Relaxed structures: P63/mmc TaS2(0001) on Pm-3m TmTl(100)

16 cells of TaS2(0001) on 11 of TmTl(100), with [5-720] along [013]; the film is strained by +1.1% and −2.2% in the plane and +0.4% along its normal. The learned potential PET-MAD placed the film on the substrate, for up to three pairs of terminations. DFT then relaxed up to 6 Å on each side of the interface, with the rest of the substrate held and the rest of the film rigid, and the same atoms of each slab alone.

The interface (64 S, 32 Ta, 44 Tl and 44 Tm atoms), relaxed in r2SCAN+rVV10:
184
Lattice="3.7073 11.122 0 -11.122 7.4147 0 0 0 38.4" pbc="T T F"
Tl -1.852 1.851 6.905
Tl -5.56 5.558 6.905
Tl -1.853 5.558 6.905
Tl -9.267 9.265 6.905
Tl -5.56 9.265 6.905
Tl -1.853 9.265 6.905
Tl 1.855 9.265 6.905
Tl -9.267 12.973 6.905
Tl -5.56 12.973 6.905
Tl -1.853 12.973 6.905
Tl -5.56 16.68 6.905
Tm 0.001 0 8.664
Tm -3.706 3.707 8.664
Tm 0.001 3.707 8.664
Tm -7.414 7.415 8.664
Tm -3.706 7.415 8.664
Tm 0.001 7.415 8.664
Tm -7.414 11.122 8.664
Tm -3.707 11.122 8.664
Tm 0.001 11.122 8.664
Tm -7.414 14.829 8.664
Tm -3.706 14.829 8.664
Tl -1.847 1.858 10.533
Tl -5.554 5.565 10.533
Tl -1.847 5.565 10.533
Tl -9.262 9.273 10.533
Tl -5.554 9.273 10.533
Tl -1.847 9.273 10.533
Tl 1.86 9.273 10.533
Tl -9.262 12.98 10.533
Tl -5.554 12.98 10.533
Tl -1.847 12.98 10.533
Tl -5.554 16.687 10.533
Tm 0 0 12.494
Tm -3.707 3.707 12.494
Tm 0 3.707 12.494
Tm -7.415 7.415 12.494
Tm -3.707 7.415 12.494
Tm 0 7.415 12.494
Tm -7.415 11.122 12.494
Tm -3.707 11.122 12.494
Tm 0 11.122 12.494
Tm -7.415 14.829 12.494
Tm -3.707 14.829 12.494
Tl -1.854 1.854 14.348
Tl -5.561 5.561 14.348
Tl -1.854 5.561 14.348
Tl 1.854 5.561 14.348
Tl -9.268 9.268 14.348
Tl -5.561 9.268 14.348
Tl -1.854 9.268 14.348
Tl 1.854 9.268 14.348
Tl -5.561 12.976 14.348
Tl -1.854 12.976 14.348
Tl -5.561 16.683 14.348
Tm 0.137 11.112 16.145
Tm 0.022 3.569 16.298
Tm -3.651 3.791 16.295
Tm 0.056 7.206 16.26
Tm -7.474 7.385 16.327
Tm -7.547 11.182 16.318
Tm -7.544 14.893 16.292
Tm -3.718 14.899 16.266
Tm -3.704 7.356 16.43
Tm -3.742 11.252 16.387
Tm -7.401 18.51 16.363
Tl -1.688 9.209 17.831
Tl -5.593 9.351 17.913
Tl -1.692 12.936 17.913
Tl -5.669 13.295 18.055
Tl -1.821 1.758 18.285
Tl -1.708 5.304 18.252
Tl 1.705 9.294 18.271
Tl -5.884 5.423 18.39
Tl -9.275 9.257 18.361
Tl -5.518 16.676 18.367
Tl 1.727 5.498 18.454
Tm -0.28 11.208 20.028
Tm -3.814 3.466 20.096
Tm -3.7 6.641 20.122
Tm -0.413 7.627 20.108
Tm -3.56 9.933 20.06
Tm -6.92 11.577 20.105
Tm -7.014 8.105 20.183
Tm -3.538 13.461 20.172
Tm -7.713 14.977 20.201
Tm -0.057 3.475 20.309
Tm 3.564 11.017 20.259
S -4.7 8.302 21.924
S -1.56 9.665 21.866
S -4.465 11.596 21.901
S -1.382 12.965 21.881
S -4.837 5.067 22.039
S 1.473 11.083 22.026
S -2.036 3.235 22.075
S -1.806 6.452 22.054
S 1.29 7.806 22.084
S -10.404 8.867 22.119
S -7.449 10.051 22.122
S -7.178 13.335 22.14
S -4.189 14.89 22.146
S -6.921 16.644 22.119
S 1.028 4.674 22.227
S -7.683 6.812 22.219
Ta -3.532 9.865 23.543
Ta -3.987 3.367 23.636
Ta -3.748 6.639 23.627
Ta -0.731 8.019 23.629
Ta -0.522 11.251 23.567
Ta -3.302 13.098 23.607
Ta -1.237 1.515 23.692
Ta -0.967 4.773 23.712
Ta -6.709 5.195 23.745
Ta -9.598 7.094 23.743
Ta -6.533 8.418 23.712
Ta 2.251 9.395 23.699
Ta -6.301 11.648 23.686
Ta -6.089 14.914 23.726
Ta -9.328 10.318 23.775
Ta -9.062 13.574 23.79
S -1.633 9.728 25.106
S -4.349 11.524 25.146
S -1.388 12.918 25.133
S -2.104 3.223 25.219
S -4.776 5.066 25.22
S -1.847 6.508 25.194
S -4.57 8.342 25.166
S 1.333 11.101 25.195
S -4.138 14.748 25.24
S 0.923 4.611 25.311
S -7.642 6.89 25.277
S 1.132 7.881 25.252
S -10.463 8.778 25.283
S -7.373 10.127 25.265
S -7.121 13.352 25.281
S -6.954 16.636 25.262
S -0.18 3.048 28.212
S -2.96 4.902 28.212
S 0.052 6.292 28.212
S -5.741 6.755 28.212
S -2.729 8.146 28.212
S -8.521 8.609 28.212
S 0.284 9.536 28.212
S -5.509 9.999 28.212
S 3.296 10.926 28.212
S -2.497 11.389 28.212
S -8.29 11.853 28.212
S 0.515 12.78 28.212
S -5.277 13.243 28.212
S -2.265 14.633 28.212
S -8.058 15.097 28.212
S -5.046 16.487 28.212
Ta -1.275 1.498 29.763
Ta -4.055 3.352 29.763
Ta -1.043 4.742 29.763
Ta -6.836 5.206 29.763
Ta 1.969 6.132 29.763
Ta -3.824 6.596 29.763
Ta -9.616 7.059 29.763
Ta -0.811 7.986 29.763
Ta -6.604 8.45 29.763
Ta 2.201 9.376 29.763
Ta -3.592 9.84 29.763
Ta -9.385 10.303 29.763
Ta -0.58 11.23 29.763
Ta -6.372 11.694 29.763
Ta -3.36 13.084 29.763
Ta -6.141 14.937 29.763
S -0.183 3.047 31.33
S -2.963 4.901 31.33
S 0.049 6.291 31.33
S -5.744 6.755 31.33
S -2.731 8.145 31.33
S -8.524 8.608 31.33
S 0.281 9.535 31.33
S -5.512 9.999 31.33
S 3.293 10.925 31.33
S -2.5 11.389 31.33
S -8.292 11.852 31.33
S 0.512 12.779 31.33
S -5.28 13.242 31.33
S -2.268 14.633 31.33
S -8.061 15.096 31.33
S -5.048 16.486 31.33

The strained slab of P63/mmc TaS2(0001) alone (64 S and 32 Ta atoms), relaxed in r2SCAN+rVV10:
96
Lattice="3.7073 11.122 0 -11.122 7.4147 0 0 0 22.4" pbc="T T F"
S -2.13 3.211 6.593
S 0.884 4.601 6.593
S -4.909 5.065 6.593
S -1.897 6.454 6.593
S -7.69 6.918 6.593
S 1.114 7.845 6.592
S -4.678 8.309 6.593
S -10.471 8.772 6.592
S -1.665 9.699 6.593
S -7.458 10.162 6.593
S 1.347 11.089 6.593
S -4.446 11.552 6.593
S -1.434 12.942 6.592
S -7.227 13.405 6.592
S -4.215 14.797 6.593
S -6.995 16.65 6.593
Ta -1.269 1.511 8.155
Ta -4.051 3.363 8.155
Ta -1.036 4.755 8.155
Ta -6.829 5.217 8.155
Ta 1.975 6.147 8.155
Ta -3.818 6.61 8.155
Ta -9.61 7.073 8.155
Ta -0.807 7.998 8.155
Ta -6.599 8.462 8.156
Ta 2.207 9.387 8.155
Ta -3.586 9.851 8.156
Ta -9.38 10.315 8.155
Ta -0.573 11.243 8.155
Ta -6.366 11.706 8.155
Ta -3.354 13.098 8.155
Ta -6.137 14.949 8.155
S -2.13 3.213 9.711
S 0.884 4.603 9.711
S -4.909 5.066 9.711
S -1.897 6.456 9.711
S -7.69 6.919 9.711
S 1.114 7.846 9.711
S -4.678 8.31 9.712
S -10.471 8.773 9.711
S -1.665 9.701 9.711
S -7.458 10.164 9.711
S 1.347 11.09 9.711
S -4.446 11.554 9.711
S -1.434 12.943 9.712
S -7.227 13.407 9.711
S -4.215 14.798 9.711
S -6.994 16.652 9.711
S -0.167 3.064 12.687
S -2.948 4.918 12.687
S 0.065 6.308 12.687
S -5.728 6.772 12.687
S -2.716 8.162 12.687
S -8.509 8.625 12.687
S 0.296 9.552 12.687
S -5.496 10.015 12.687
S 3.308 10.942 12.687
S -2.484 11.406 12.687
S -8.277 11.869 12.687
S 0.528 12.796 12.687
S -5.265 13.259 12.687
S -2.253 14.65 12.687
S -8.045 15.113 12.687
S -5.033 16.503 12.687
Ta -1.262 1.515 14.238
Ta -4.043 3.368 14.238
Ta -1.03 4.759 14.238
Ta -6.823 5.222 14.238
Ta 1.982 6.149 14.238
Ta -3.811 6.612 14.238
Ta -9.604 7.076 14.238
Ta -0.799 8.002 14.238
Ta -6.591 8.466 14.238
Ta 2.213 9.393 14.238
Ta -3.579 9.856 14.238
Ta -9.372 10.32 14.238
Ta -0.567 11.246 14.238
Ta -6.36 11.71 14.238
Ta -3.348 13.1 14.238
Ta -6.128 14.954 14.238
S -0.17 3.064 15.805
S -2.95 4.917 15.805
S 0.062 6.308 15.805
S -5.731 6.771 15.805
S -2.719 8.161 15.805
S -8.511 8.625 15.805
S 0.293 9.551 15.805
S -5.499 10.015 15.805
S 3.306 10.942 15.805
S -2.487 11.405 15.805
S -8.28 11.869 15.805
S 0.525 12.795 15.805
S -5.268 13.259 15.805
S -2.255 14.649 15.805
S -8.048 15.113 15.805
S -5.036 16.503 15.805
